Relaxed structures from a DFT study of an adlayer of chd on Al-terminated RuAl(100)

They can include metastable forms and reference structures, such as a clean host or a free molecule. Learned potentials proposed many of the starting structures, and made any amorphous part.

A slab (Al48C6H8Ru36), relaxed in rev-vdW-DF2 with the first 48 atoms held:
98
Lattice="10.7907 0 0 -4.1503 9.9606 0 0 0 27.5" pbc="T T F"
Al 0 0 6
Al 4.15 0.83 6
Al 8.3 1.66 6
Al 1.66 2.49 6
Al 5.81 3.32 6
Al -0.83 4.15 6
Al 3.32 4.98 6
Al 7.471 5.81 6
Al 0.83 6.64 6
Al 4.98 7.471 6
Al -1.66 8.3 6
Al 2.49 9.131 6
Ru 2.075 0.415 7.496
Ru 6.225 1.245 7.496
Ru -0.415 2.075 7.496
Ru 3.735 2.905 7.496
Ru 7.886 3.735 7.496
Ru 1.245 4.565 7.496
Ru 5.395 5.395 7.496
Ru -1.245 6.225 7.496
Ru 2.905 7.056 7.496
Ru 7.055 7.886 7.496
Ru 0.415 8.716 7.496
Ru 4.565 9.546 7.496
Al 0 0 8.993
Al 4.15 0.83 8.993
Al 8.3 1.66 8.993
Al 1.66 2.49 8.993
Al 5.81 3.32 8.993
Al -0.83 4.15 8.993
Al 3.32 4.98 8.993
Al 7.471 5.81 8.993
Al 0.83 6.64 8.993
Al 4.98 7.471 8.993
Al -1.66 8.3 8.993
Al 2.49 9.131 8.993
Ru 2.075 0.415 10.489
Ru 6.225 1.245 10.489
Ru -0.415 2.075 10.489
Ru 3.735 2.905 10.489
Ru 7.886 3.735 10.489
Ru 1.245 4.565 10.489
Ru 5.395 5.395 10.489
Ru -1.245 6.225 10.489
Ru 2.905 7.056 10.489
Ru 7.055 7.886 10.489
Ru 0.415 8.716 10.489
Ru 4.565 9.546 10.489
Al 10.785 0.002 11.965
Al 4.162 0.83 11.979
Al 8.303 1.663 11.971
Al 1.657 2.498 11.988
Al 5.802 3.314 11.972
Al -0.826 4.172 11.984
Al 3.312 4.971 11.975
Al 7.48 5.816 11.974
Al 0.827 6.622 11.984
Al 4.993 7.471 11.968
Al -1.659 8.293 11.988
Al 2.48 9.13 11.969
Ru 2.083 0.417 13.473
Ru 6.218 1.243 13.539
Ru -0.401 2.095 13.532
Ru 3.715 2.886 13.533
Ru 7.881 3.741 13.516
Ru 5.397 5.396 13.514
Ru 2.916 7.048 13.515
Ru 7.082 7.889 13.543
Ru 0.395 8.71 13.522
Ru 4.557 9.543 13.509
Ru 1.252 4.529 13.571
Ru -1.251 6.266 13.572
Al 0.013 0.007 14.743
Al 8.31 1.661 14.779
Al 5.791 3.315 14.782
Al -0.837 4.165 14.803
Al 3.328 4.96 14.796
Al 7.469 5.815 14.808
Al 0.84 6.64 14.79
Al 4.998 7.479 14.785
Al 2.472 9.12 14.774
Al 4.125 0.81 14.881
Al 1.674 2.396 15.03
Al -1.67 8.402 15.062
H 0.082 0.558 16.694
C 3.687 0.098 17.13
C 1.86 1.816 17.09
C -1.436 8.93 17.067
C 3.259 1.41 17.213
H 0.596 9.85 17.321
H 4.006 2.193 17.377
C 0.858 0.723 17.495
H -0.973 8.034 17.519
H 1.681 2.763 17.624
H -3.465 8.547 17.813
C -2.685 9.325 17.884
H 0.222 1.087 18.322
H -2.397 9.385 18.951

A slab (Al48C6H8Ru36), relaxed in rev-vdW-DF2 with the first 48 atoms held:
98
Lattice="10.7907 0 0 -4.1503 9.9606 0 0 0 27.5" pbc="T T F"
Al 0 0 6
Al 4.15 0.83 6
Al 8.3 1.66 6
Al 1.66 2.49 6
Al 5.81 3.32 6
Al -0.83 4.15 6
Al 3.32 4.98 6
Al 7.471 5.81 6
Al 0.83 6.64 6
Al 4.98 7.471 6
Al -1.66 8.3 6
Al 2.49 9.131 6
Ru 2.075 0.415 7.496
Ru 6.225 1.245 7.496
Ru -0.415 2.075 7.496
Ru 3.735 2.905 7.496
Ru 7.886 3.735 7.496
Ru 1.245 4.565 7.496
Ru 5.395 5.395 7.496
Ru -1.245 6.225 7.496
Ru 2.905 7.056 7.496
Ru 7.055 7.886 7.496
Ru 0.415 8.716 7.496
Ru 4.565 9.546 7.496
Al 0 0 8.993
Al 4.15 0.83 8.993
Al 8.3 1.66 8.993
Al 1.66 2.49 8.993
Al 5.81 3.32 8.993
Al -0.83 4.15 8.993
Al 3.32 4.98 8.993
Al 7.471 5.81 8.993
Al 0.83 6.64 8.993
Al 4.98 7.471 8.993
Al -1.66 8.3 8.993
Al 2.49 9.131 8.993
Ru 2.075 0.415 10.489
Ru 6.225 1.245 10.489
Ru -0.415 2.075 10.489
Ru 3.735 2.905 10.489
Ru 7.886 3.735 10.489
Ru 1.245 4.565 10.489
Ru 5.395 5.395 10.489
Ru -1.245 6.225 10.489
Ru 2.905 7.056 10.489
Ru 7.055 7.886 10.489
Ru 0.415 8.716 10.489
Ru 4.565 9.546 10.489
Al 4.146 0.83 11.97
Al 8.303 1.658 11.966
Al 1.661 2.493 11.979
Al 5.807 3.322 11.966
Al -0.826 4.165 11.979
Al 3.317 4.979 11.976
Al 7.483 5.82 11.979
Al 0.842 6.619 11.985
Al 4.982 7.472 11.979
Al -1.684 8.303 11.985
Al 2.492 9.126 11.97
Al 6.64 9.958 11.976
Ru 2.08 0.405 13.538
Ru 6.226 1.247 13.517
Ru -0.42 2.081 13.521
Ru 3.74 2.894 13.533
Ru 7.886 3.736 13.519
Ru 5.403 5.393 13.521
Ru -1.216 6.269 13.547
Ru 2.893 7.056 13.538
Ru 0.39 8.679 13.467
Ru 4.553 9.545 13.533
Ru 1.244 4.579 13.551
Ru 7.069 7.89 13.551
Al 0.001 0.004 14.79
Al 4.166 0.77 14.789
Al 8.297 1.661 14.796
Al 1.659 2.487 14.793
Al 5.812 3.317 14.796
Al -0.833 4.177 14.787
Al 3.323 4.983 14.79
Al 7.496 5.818 14.787
Al 4.978 7.468 14.793
Al 2.429 9.122 14.788
Al 0.842 6.665 15.04
Al -1.643 8.32 15.04
C 0.831 6.797 17.112
C -1.52 8.359 17.112
H -0.585 5.135 17.197
H -2.504 6.41 17.195
H 1.752 6.266 17.41
H -2.366 9.002 17.41
C 0.909 8.228 17.451
C -0.23 8.985 17.451
H 3.962 0.09 17.709
C -0.4 6.098 17.724
C -1.688 6.953 17.723
H 1.875 8.679 17.71
H -0.169 5.808 18.764
H -2.045 7.054 18.763

A slab (Al48C6H8Ru36), relaxed in rev-vdW-DF2 with the first 48 atoms held:
98
Lattice="10.7907 0 0 -4.1503 9.9606 0 0 0 27.5" pbc="T T F"
Al 0 0 6
Al 4.15 0.83 6
Al 8.3 1.66 6
Al 1.66 2.49 6
Al 5.81 3.32 6
Al -0.83 4.15 6
Al 3.32 4.98 6
Al 7.471 5.81 6
Al 0.83 6.64 6
Al 4.98 7.471 6
Al -1.66 8.3 6
Al 2.49 9.131 6
Ru 2.075 0.415 7.496
Ru 6.225 1.245 7.496
Ru -0.415 2.075 7.496
Ru 3.735 2.905 7.496
Ru 7.886 3.735 7.496
Ru 1.245 4.565 7.496
Ru 5.395 5.395 7.496
Ru -1.245 6.225 7.496
Ru 2.905 7.056 7.496
Ru 7.055 7.886 7.496
Ru 0.415 8.716 7.496
Ru 4.565 9.546 7.496
Al 0 0 8.993
Al 4.15 0.83 8.993
Al 8.3 1.66 8.993
Al 1.66 2.49 8.993
Al 5.81 3.32 8.993
Al -0.83 4.15 8.993
Al 3.32 4.98 8.993
Al 7.471 5.81 8.993
Al 0.83 6.64 8.993
Al 4.98 7.471 8.993
Al -1.66 8.3 8.993
Al 2.49 9.131 8.993
Ru 2.075 0.415 10.489
Ru 6.225 1.245 10.489
Ru -0.415 2.075 10.489
Ru 3.735 2.905 10.489
Ru 7.886 3.735 10.489
Ru 1.245 4.565 10.489
Ru 5.395 5.395 10.489
Ru -1.245 6.225 10.489
Ru 2.905 7.056 10.489
Ru 7.055 7.886 10.489
Ru 0.415 8.716 10.489
Ru 4.565 9.546 10.489
Al 4.154 0.838 11.97
Al 8.305 1.657 11.972
Al 1.668 2.495 11.974
Al 5.793 3.316 11.984
Al -0.826 4.147 11.972
Al 3.325 4.983 11.983
Al 7.468 5.828 11.984
Al 0.825 6.634 11.973
Al 4.98 7.465 11.983
Al -1.666 8.294 11.97
Al 2.494 9.137 11.973
Al 6.639 9.951 11.974
Ru 2.078 0.413 13.515
Ru 6.229 1.266 13.531
Ru -0.405 2.068 13.534
Ru 3.754 2.913 13.544
Ru 7.855 3.756 13.468
Ru 1.237 4.563 13.536
Ru 5.429 5.373 13.544
Ru -1.265 6.213 13.532
Ru 2.896 7.062 13.534
Ru 7.056 7.865 13.545
Ru 0.415 8.716 13.513
Ru 4.565 9.554 13.536
Al 4.157 0.834 14.785
Al 8.294 1.718 14.793
Al 1.679 2.492 14.799
Al -0.885 4.133 14.793
Al 3.338 4.986 14.791
Al 0.805 6.635 14.794
Al 4.982 7.452 14.791
Al -1.661 8.293 14.786
Al 2.486 9.155 14.793
Al 6.646 9.942 14.799
Al 5.836 3.317 15.034
Al 7.481 5.787 15.037
C 5.948 3.33 17.105
C 7.514 5.672 17.107
H 4.292 4.756 17.157
H 5.572 6.67 17.197
H 5.41 2.411 17.399
H -2.633 6.519 17.402
C 7.376 3.247 17.459
C 8.137 4.383 17.459
H 7.821 2.281 17.728
H -1.591 4.34 17.728
C 5.245 4.564 17.704
C 6.109 5.845 17.718
H 4.93 4.336 18.738
H 6.211 6.192 18.761

A slab (Al48C12H16Ru36), relaxed in rev-vdW-DF2 with the first 48 atoms held:
112
Lattice="10.7907 0 0 -4.1503 9.9606 0 0 0 27.5" pbc="T T F"
Al 0 0 6
Al 4.15 0.83 6
Al 8.3 1.66 6
Al 1.66 2.49 6
Al 5.81 3.32 6
Al -0.83 4.15 6
Al 3.32 4.98 6
Al 7.471 5.81 6
Al 0.83 6.64 6
Al 4.98 7.471 6
Al -1.66 8.3 6
Al 2.49 9.131 6
Ru 2.075 0.415 7.496
Ru 6.225 1.245 7.496
Ru -0.415 2.075 7.496
Ru 3.735 2.905 7.496
Ru 7.886 3.735 7.496
Ru 1.245 4.565 7.496
Ru 5.395 5.395 7.496
Ru -1.245 6.225 7.496
Ru 2.905 7.056 7.496
Ru 7.055 7.886 7.496
Ru 0.415 8.716 7.496
Ru 4.565 9.546 7.496
Al 0 0 8.993
Al 4.15 0.83 8.993
Al 8.3 1.66 8.993
Al 1.66 2.49 8.993
Al 5.81 3.32 8.993
Al -0.83 4.15 8.993
Al 3.32 4.98 8.993
Al 7.471 5.81 8.993
Al 0.83 6.64 8.993
Al 4.98 7.471 8.993
Al -1.66 8.3 8.993
Al 2.49 9.131 8.993
Ru 2.075 0.415 10.489
Ru 6.225 1.245 10.489
Ru -0.415 2.075 10.489
Ru 3.735 2.905 10.489
Ru 7.886 3.735 10.489
Ru 1.245 4.565 10.489
Ru 5.395 5.395 10.489
Ru -1.245 6.225 10.489
Ru 2.905 7.056 10.489
Ru 7.055 7.886 10.489
Ru 0.415 8.716 10.489
Ru 4.565 9.546 10.489
Al 4.17 0.836 11.982
Al 8.303 1.653 11.987
Al 1.658 2.497 11.987
Al 5.791 3.314 11.982
Al -0.817 4.171 11.976
Al 3.322 4.972 11.974
Al 7.479 5.821 11.987
Al 0.817 6.62 11.982
Al 4.993 7.491 11.982
Al -1.668 8.29 11.987
Al 2.489 9.139 11.974
Al 6.628 9.939 11.976
Ru 2.084 0.415 13.461
Ru 6.238 1.265 13.544
Ru -0.415 2.075 13.521
Ru 3.723 2.885 13.544
Ru 7.877 3.735 13.461
Ru 5.418 5.4 13.505
Ru 2.905 7.055 13.504
Ru 0.392 8.711 13.505
Ru 1.263 4.529 13.552
Ru -1.282 6.268 13.582
Ru 7.093 7.843 13.583
Ru 4.547 9.582 13.552
Al -0.846 4.162 14.741
Al -4.135 9.949 14.741
Al 3.348 4.971 14.776
Al 0.819 6.631 14.777
Al 4.991 7.48 14.777
Al 2.462 9.14 14.776
Al 4.141 0.816 14.867
Al 5.819 3.334 14.867
Al 8.309 1.755 15.008
Al 1.652 2.395 15.008
Al 7.479 5.714 15.06
Al -1.669 8.396 15.06
H 0.038 0.528 16.694
H -0.868 3.623 16.693
C 3.667 0.142 17.123
C 1.8 1.813 17.082
C 8.161 2.337 17.082
C 6.293 4.007 17.123
C 7.239 5.159 17.058
C -1.429 8.951 17.058
C 3.203 1.443 17.212
C 6.758 2.707 17.212
H 5.234 4.194 17.335
H 0.576 9.915 17.335
H 6.039 1.9 17.381
H 3.923 2.249 17.381
C 0.822 0.7 17.486
C 9.139 3.45 17.486
H 6.756 6.044 17.513
H -0.946 8.066 17.513
H 8.369 1.387 17.6
H 1.592 2.763 17.6
H -1.528 5.593 17.79
H -3.453 8.518 17.789
C 8.501 4.798 17.87
C -2.692 9.313 17.87
H 0.189 1.045 18.323
H -1.018 3.105 18.322
H 8.222 4.737 18.939
H -2.413 9.373 18.939

A slab (Al48C12H16Ru36), relaxed in rev-vdW-DF2 with the first 48 atoms held:
112
Lattice="10.7907 0 0 -4.1503 9.9606 0 0 0 27.5" pbc="T T F"
Al 0 0 6
Al 4.15 0.83 6
Al 8.3 1.66 6
Al 1.66 2.49 6
Al 5.81 3.32 6
Al -0.83 4.15 6
Al 3.32 4.98 6
Al 7.471 5.81 6
Al 0.83 6.64 6
Al 4.98 7.471 6
Al -1.66 8.3 6
Al 2.49 9.131 6
Ru 2.075 0.415 7.496
Ru 6.225 1.245 7.496
Ru -0.415 2.075 7.496
Ru 3.735 2.905 7.496
Ru 7.886 3.735 7.496
Ru 1.245 4.565 7.496
Ru 5.395 5.395 7.496
Ru -1.245 6.225 7.496
Ru 2.905 7.056 7.496
Ru 7.055 7.886 7.496
Ru 0.415 8.716 7.496
Ru 4.565 9.546 7.496
Al 0 0 8.993
Al 4.15 0.83 8.993
Al 8.3 1.66 8.993
Al 1.66 2.49 8.993
Al 5.81 3.32 8.993
Al -0.83 4.15 8.993
Al 3.32 4.98 8.993
Al 7.471 5.81 8.993
Al 0.83 6.64 8.993
Al 4.98 7.471 8.993
Al -1.66 8.3 8.993
Al 2.49 9.131 8.993
Ru 2.075 0.415 10.489
Ru 6.225 1.245 10.489
Ru -0.415 2.075 10.489
Ru 3.735 2.905 10.489
Ru 7.886 3.735 10.489
Ru 1.245 4.565 10.489
Ru 5.395 5.395 10.489
Ru -1.245 6.225 10.489
Ru 2.905 7.056 10.489
Ru 7.055 7.886 10.489
Ru 0.415 8.716 10.489
Ru 4.565 9.546 10.489
Al 4.132 0.806 11.982
Al 8.299 1.673 11.962
Al 1.658 2.487 11.971
Al 5.811 3.331 11.975
Al -0.823 4.131 11.974
Al 3.343 5 11.985
Al 7.458 5.82 11.986
Al 0.84 6.653 11.989
Al 4.966 7.447 11.997
Al -1.652 8.318 11.98
Al 2.481 9.119 11.988
Al -4.144 9.955 11.99
Ru 6.212 1.225 13.506
Ru -0.409 2.056 13.537
Ru 3.74 2.902 13.503
Ru 7.894 3.769 13.508
Ru 1.247 4.587 13.498
Ru -1.238 6.215 13.462
Ru 7.04 7.881 13.534
Ru 4.561 9.538 13.464
Ru 2.03 0.411 13.556
Ru 5.438 5.414 13.587
Ru 2.869 7.073 13.575
Ru 0.461 8.689 13.584
Al 8.297 1.668 14.72
Al -1.655 8.283 14.745
Al 4.135 0.81 14.785
Al 1.655 2.513 14.778
Al 5.834 3.309 14.779
Al 3.325 4.993 14.774
Al -0.819 4.155 14.852
Al 4.968 7.502 14.892
Al 7.568 5.841 15.019
Al 2.566 9.161 15.026
Al 6.54 9.931 15.047
Al 0.753 6.604 15.056
H 7.775 1.423 16.672
H -2.087 7.96 16.721
C -0.295 4.804 17.103
C 8.208 5.833 17.077
C 0.372 6.134 17.06
C 5.428 8.223 17.128
C 3.15 9.265 17.09
C 6.106 9.549 17.055
C -1.671 4.692 17.172
C 4.052 8.126 17.219
H 8.682 3.7 17.326
H 0.304 3.902 17.276
H 6.018 7.323 17.327
H 3.607 7.139 17.386
C 7.929 0.651 17.48
H 1.382 6.039 17.503
C -1.952 7.167 17.512
H -3.688 9.469 17.522
H 7.278 5.614 17.628
H 2.201 9.078 17.616
H 9.849 1.622 17.771
H -0.048 8.139 17.85
C 9.42 0.608 17.857
C -0.466 7.119 17.901
H 7.358 1.104 18.31
H -2.529 7.6 18.348
H 9.48 0.336 18.928
H -0.409 6.809 18.962

A slab (Al48C12H16Ru36), relaxed in rev-vdW-DF2 with the first 48 atoms held:
112
Lattice="10.7907 0 0 -4.1503 9.9606 0 0 0 27.5" pbc="T T F"
Al 0 0 6
Al 4.15 0.83 6
Al 8.3 1.66 6
Al 1.66 2.49 6
Al 5.81 3.32 6
Al -0.83 4.15 6
Al 3.32 4.98 6
Al 7.471 5.81 6
Al 0.83 6.64 6
Al 4.98 7.471 6
Al -1.66 8.3 6
Al 2.49 9.131 6
Ru 2.075 0.415 7.496
Ru 6.225 1.245 7.496
Ru -0.415 2.075 7.496
Ru 3.735 2.905 7.496
Ru 7.886 3.735 7.496
Ru 1.245 4.565 7.496
Ru 5.395 5.395 7.496
Ru -1.245 6.225 7.496
Ru 2.905 7.056 7.496
Ru 7.055 7.886 7.496
Ru 0.415 8.716 7.496
Ru 4.565 9.546 7.496
Al 0 0 8.993
Al 4.15 0.83 8.993
Al 8.3 1.66 8.993
Al 1.66 2.49 8.993
Al 5.81 3.32 8.993
Al -0.83 4.15 8.993
Al 3.32 4.98 8.993
Al 7.471 5.81 8.993
Al 0.83 6.64 8.993
Al 4.98 7.471 8.993
Al -1.66 8.3 8.993
Al 2.49 9.131 8.993
Ru 2.075 0.415 10.489
Ru 6.225 1.245 10.489
Ru -0.415 2.075 10.489
Ru 3.735 2.905 10.489
Ru 7.886 3.735 10.489
Ru 1.245 4.565 10.489
Ru 5.395 5.395 10.489
Ru -1.245 6.225 10.489
Ru 2.905 7.056 10.489
Ru 7.055 7.886 10.489
Ru 0.415 8.716 10.489
Ru 4.565 9.546 10.489
Al 0.014 0.003 11.985
Al 4.132 0.829 11.986
Al 8.293 1.678 11.966
Al 1.671 2.467 11.98
Al 5.822 3.324 11.99
Al -0.839 4.146 11.985
Al 3.334 4.983 11.985
Al 7.452 5.81 11.986
Al 0.823 6.658 11.966
Al 4.991 7.448 11.98
Al -1.648 8.304 11.99
Al 2.481 9.126 11.985
Ru 6.224 1.221 13.533
Ru -0.402 2.074 13.509
Ru 3.725 2.924 13.529
Ru 1.249 4.556 13.452
Ru -1.247 6.201 13.533
Ru 2.918 7.055 13.509
Ru 7.045 7.904 13.529
Ru 4.569 9.537 13.452
Ru 2.032 0.408 13.579
Ru 7.922 3.754 13.552
Ru 5.352 5.388 13.579
Ru 0.452 8.734 13.552
Al 8.318 1.648 14.733
Al 0.847 6.628 14.733
Al 4.128 0.844 14.79
Al 5.823 3.307 14.789
Al 7.449 5.825 14.79
Al -1.647 8.287 14.789
Al 1.637 2.513 14.874
Al 4.957 7.493 14.874
Al 10.696 -0.001 15.009
Al -0.734 4.146 15.029
Al 3.225 4.98 15.009
Al 2.586 9.126 15.029
H 8.889 1.577 16.692
H 1.419 6.558 16.692
C -0.211 3.948 17.041
C 3.109 8.928 17.041
C 0.902 2.964 17.109
C 2.646 4.762 17.073
C 4.222 7.944 17.109
C 5.966 9.742 17.073
C 2.22 3.369 17.182
C 5.54 8.349 17.183
H 0.684 1.908 17.288
H 2.991 2.608 17.344
H 4.005 6.889 17.288
H 6.311 7.588 17.345
C 9.034 0.794 17.487
H -1.115 3.506 17.493
C 1.563 5.774 17.487
H 2.205 8.487 17.493
H 3.588 4.91 17.625
H -3.882 9.89 17.625
H 6.897 1.005 17.769
H -0.574 5.986 17.768
C 7.66 0.212 17.856
C 0.189 5.192 17.855
H 9.398 1.41 18.328
H 1.927 6.389 18.328
H 0.223 4.908 18.925
H 3.545 9.887 18.925

A slab (Al48C12H16Ru36), relaxed in rev-vdW-DF2 with the first 48 atoms held:
112
Lattice="10.7907 0 0 -4.1503 9.9606 0 0 0 27.5" pbc="T T F"
Al 0 0 6
Al 4.15 0.83 6
Al 8.3 1.66 6
Al 1.66 2.49 6
Al 5.81 3.32 6
Al -0.83 4.15 6
Al 3.32 4.98 6
Al 7.471 5.81 6
Al 0.83 6.64 6
Al 4.98 7.471 6
Al -1.66 8.3 6
Al 2.49 9.131 6
Ru 2.075 0.415 7.496
Ru 6.225 1.245 7.496
Ru -0.415 2.075 7.496
Ru 3.735 2.905 7.496
Ru 7.886 3.735 7.496
Ru 1.245 4.565 7.496
Ru 5.395 5.395 7.496
Ru -1.245 6.225 7.496
Ru 2.905 7.056 7.496
Ru 7.055 7.886 7.496
Ru 0.415 8.716 7.496
Ru 4.565 9.546 7.496
Al 0 0 8.993
Al 4.15 0.83 8.993
Al 8.3 1.66 8.993
Al 1.66 2.49 8.993
Al 5.81 3.32 8.993
Al -0.83 4.15 8.993
Al 3.32 4.98 8.993
Al 7.471 5.81 8.993
Al 0.83 6.64 8.993
Al 4.98 7.471 8.993
Al -1.66 8.3 8.993
Al 2.49 9.131 8.993
Ru 2.075 0.415 10.489
Ru 6.225 1.245 10.489
Ru -0.415 2.075 10.489
Ru 3.735 2.905 10.489
Ru 7.886 3.735 10.489
Ru 1.245 4.565 10.489
Ru 5.395 5.395 10.489
Ru -1.245 6.225 10.489
Ru 2.905 7.056 10.489
Ru 7.055 7.886 10.489
Ru 0.415 8.716 10.489
Ru 4.565 9.546 10.489
Al 0.025 0.017 11.983
Al 4.138 0.84 11.986
Al 8.305 1.673 11.985
Al 1.648 2.466 11.995
Al 5.818 3.337 11.981
Al -0.839 4.144 11.989
Al 3.327 4.972 11.989
Al 7.458 5.789 11.984
Al 0.825 6.654 11.964
Al 4.982 7.468 11.968
Al -1.659 8.306 11.979
Al 2.495 9.114 11.973
Ru 6.23 1.236 13.464
Ru 3.719 2.899 13.543
Ru 1.242 4.557 13.464
Ru 5.355 5.392 13.549
Ru -1.254 6.201 13.526
Ru 2.912 7.04 13.523
Ru 7.06 7.881 13.509
Ru 0.423 8.751 13.513
Ru 4.566 9.568 13.493
Ru 2.119 0.432 13.587
Ru -0.457 2.093 13.556
Ru 7.937 3.71 13.586
Al 5.82 3.305 14.745
Al 0.826 6.646 14.722
Al 0.002 0.016 14.765
Al 7.452 5.788 14.791
Al 4.97 7.492 14.775
Al -1.636 8.29 14.788
Al 1.629 2.515 14.883
Al 2.503 9.137 14.851
Al 4.246 0.865 15.024
Al 3.231 4.953 15.015
Al 8.221 1.624 15.052
Al -0.744 4.171 15.06
H 5.372 3.009 16.728
H 1.447 6.564 16.662
C 4.879 0.88 17.087
C 7.836 1.164 17.056
C 0.851 2.99 17.145
C -0.237 3.995 17.078
C 2.639 4.755 17.067
C 3.01 9.798 17.106
C 2.179 3.367 17.188
C 1.633 9.697 17.186
H 0.606 1.936 17.319
H 1.189 8.71 17.345
H 3.603 8.894 17.287
H 2.929 2.591 17.35
H 8.845 1.067 17.499
C 5.516 2.213 17.515
H -1.148 3.573 17.536
C 1.584 5.796 17.475
H 3.945 0.668 17.633
H 3.585 4.894 17.615
H 7.425 3.178 17.83
H -0.548 6.052 17.779
C 7.005 2.16 17.892
C 0.201 5.246 17.87
H 1.973 6.424 18.297
H 4.953 2.647 18.36
H 0.243 4.978 18.942
H 7.068 1.858 18.955

A slab (Al48C18H24Ru36), relaxed in rev-vdW-DF2 with the first 48 atoms held:
126
Lattice="10.7907 0 0 -4.1503 9.9606 0 0 0 27.5" pbc="T T F"
Al 0 0 6
Al 4.15 0.83 6
Al 8.3 1.66 6
Al 1.66 2.49 6
Al 5.81 3.32 6
Al -0.83 4.15 6
Al 3.32 4.98 6
Al 7.471 5.81 6
Al 0.83 6.64 6
Al 4.98 7.471 6
Al -1.66 8.3 6
Al 2.49 9.131 6
Ru 2.075 0.415 7.496
Ru 6.225 1.245 7.496
Ru -0.415 2.075 7.496
Ru 3.735 2.905 7.496
Ru 7.886 3.735 7.496
Ru 1.245 4.565 7.496
Ru 5.395 5.395 7.496
Ru -1.245 6.225 7.496
Ru 2.905 7.056 7.496
Ru 7.055 7.886 7.496
Ru 0.415 8.716 7.496
Ru 4.565 9.546 7.496
Al 0 0 8.993
Al 4.15 0.83 8.993
Al 8.3 1.66 8.993
Al 1.66 2.49 8.993
Al 5.81 3.32 8.993
Al -0.83 4.15 8.993
Al 3.32 4.98 8.993
Al 7.471 5.81 8.993
Al 0.83 6.64 8.993
Al 4.98 7.471 8.993
Al -1.66 8.3 8.993
Al 2.49 9.131 8.993
Ru 2.075 0.415 10.489
Ru 6.225 1.245 10.489
Ru -0.415 2.075 10.489
Ru 3.735 2.905 10.489
Ru 7.886 3.735 10.489
Ru 1.245 4.565 10.489
Ru 5.395 5.395 10.489
Ru -1.245 6.225 10.489
Ru 2.905 7.056 10.489
Ru 7.055 7.886 10.489
Ru 0.415 8.716 10.489
Ru 4.565 9.546 10.489
Al -0.003 0.01 11.984
Al 4.133 0.808 11.976
Al 8.325 1.683 11.99
Al 1.657 2.483 11.99
Al 5.808 3.33 11.984
Al -0.847 4.128 11.976
Al 3.345 5.003 11.99
Al 7.468 5.803 11.99
Al 0.827 6.651 11.984
Al 4.964 7.449 11.976
Al -1.636 8.323 11.99
Al 2.487 9.123 11.99
Ru 2.037 0.443 13.548
Ru 6.234 1.248 13.452
Ru 3.734 2.917 13.505
Ru 7.847 3.764 13.548
Ru 1.254 4.569 13.452
Ru -1.246 6.237 13.505
Ru 2.867 7.084 13.548
Ru 7.064 7.889 13.452
Ru 4.564 9.557 13.505
Ru -0.383 2.031 13.583
Ru 5.427 5.351 13.582
Ru 0.447 8.672 13.583
Al 4.148 0.821 14.718
Al -0.832 4.141 14.718
Al 4.978 7.462 14.718
Al 8.291 1.665 14.857
Al 3.31 4.986 14.857
Al -1.67 8.306 14.857
Al 1.659 2.578 15.031
Al 5.812 3.231 15.012
Al 7.469 5.898 15.031
Al 0.832 6.551 15.012
Al 2.489 9.218 15.031
Al 6.642 9.871 15.013
H 4.24 1.418 16.691
H -0.74 4.738 16.691
H 5.071 8.058 16.691
C 1.871 3.11 17.046
C 7.681 6.43 17.046
C 2.701 9.75 17.045
C 7.834 0.902 17.102
C 6.034 2.646 17.069
C 2.854 4.222 17.101
C 1.054 5.966 17.068
C -2.127 7.542 17.102
C 6.864 9.286 17.069
C 7.429 2.221 17.165
C 2.449 5.542 17.165
C -2.531 8.861 17.165
H 8.891 0.684 17.267
H 8.19 2.995 17.322
H 3.911 4.004 17.267
H 3.21 6.316 17.321
H -1.069 7.324 17.267
H -1.771 9.635 17.322
C 5.023 1.565 17.488
H 2.314 2.209 17.504
C 0.043 4.886 17.488
H 8.124 5.529 17.504
C 5.853 8.205 17.488
H 3.144 8.849 17.504
H 0.082 0.266 17.626
H 5.893 3.587 17.626
H 0.913 6.908 17.625
H -0.167 2.748 17.771
H 5.643 6.067 17.77
H 0.662 9.388 17.769
C 5.605 0.192 17.857
C 0.625 3.513 17.858
C 6.435 6.832 17.857
H 4.409 1.93 18.33
H -0.571 5.251 18.329
H 5.239 8.57 18.33
H 5.887 0.226 18.927
H 0.908 3.548 18.927
H 6.717 6.866 18.927
